Relaxed structures: MnRh3Ga2

Films of MnRh3Ga2 with (11-20) faces were cut to different thicknesses. Each has the bulk's composition, and bare surfaces. Indices refer to the conventional cell of the ordered crystal (P-3m1). On the cubic axes of the simpler crystal in which Mn and Ga aren't told apart, (11-20) is of the type {110}. The in-plane lattice was held at the bulk's, and all atoms relaxed.

The (11-20) surface of MnRh3Ga2 (P-3m1), 4.2 Å film, spin-polarized, relaxed in PBEsol:
12
Lattice="5.1883 0 0 0 7.3205 0 0 0 15.1132" pbc="T T F"
Ga 1.613 1.291 6.399
Ga 3.576 6.03 6.399
Mn 0 3.66 6.519
Rh 4.247 1.199 6.557
Rh 0.941 6.121 6.557
Rh 2.594 3.66 6.67
Rh 2.594 0 8.443
Mn 0 0 8.594
Rh 0.941 2.461 8.556
Rh 4.247 4.86 8.556
Ga 3.576 2.369 8.714
Ga 1.613 4.951 8.714

The (11-20) surface of MnRh3Ga2 (P-3m1), 6.3 Å film, spin-polarized, relaxed in PBEsol:
18
Lattice="5.1883 0 0 0 7.3205 0 0 0 17.2265" pbc="T T F"
Ga 1.632 1.273 6.432
Mn 0 3.66 6.425
Ga 3.556 6.047 6.432
Rh 4.254 1.174 6.583
Rh 0.935 6.147 6.583
Rh 2.594 3.66 6.667
Mn 0 0 8.613
Rh 2.594 0 8.613
Rh 0.867 2.433 8.613
Ga 3.525 2.41 8.613
Ga 1.663 4.911 8.613
Rh 4.322 4.887 8.613
Rh 4.254 1.174 10.643
Rh 2.594 3.66 10.56
Rh 0.935 6.147 10.643
Ga 1.632 1.273 10.794
Mn 0 3.66 10.801
Ga 3.556 6.047 10.794

The (11-20) surface of MnRh3Ga2 (P-3m1), 8.5 Å film, spin-polarized, relaxed in PBEsol:
24
Lattice="5.1883 0 0 0 7.3205 0 0 0 19.3397" pbc="T T F"
Ga 1.627 1.266 6.415
Mn 0 3.66 6.431
Ga 3.562 6.055 6.415
Rh 4.238 1.191 6.588
Rh 0.95 6.13 6.588
Rh 2.594 3.66 6.661
Mn 0 0 8.583
Rh 2.594 0 8.65
Rh 0.885 2.437 8.617
Ga 3.531 2.426 8.639
Ga 1.657 4.894 8.639
Rh 4.303 4.883 8.617
Ga 1.657 1.234 10.701
Rh 4.303 1.223 10.723
Rh 2.594 3.66 10.69
Rh 0.885 6.097 10.723
Ga 3.531 6.086 10.701
Mn 0 3.66 10.757
Rh 2.594 0 12.679
Rh 0.95 2.47 12.752
Rh 4.238 4.851 12.752
Mn 0 0 12.909
Ga 3.562 2.395 12.924
Ga 1.627 4.926 12.924
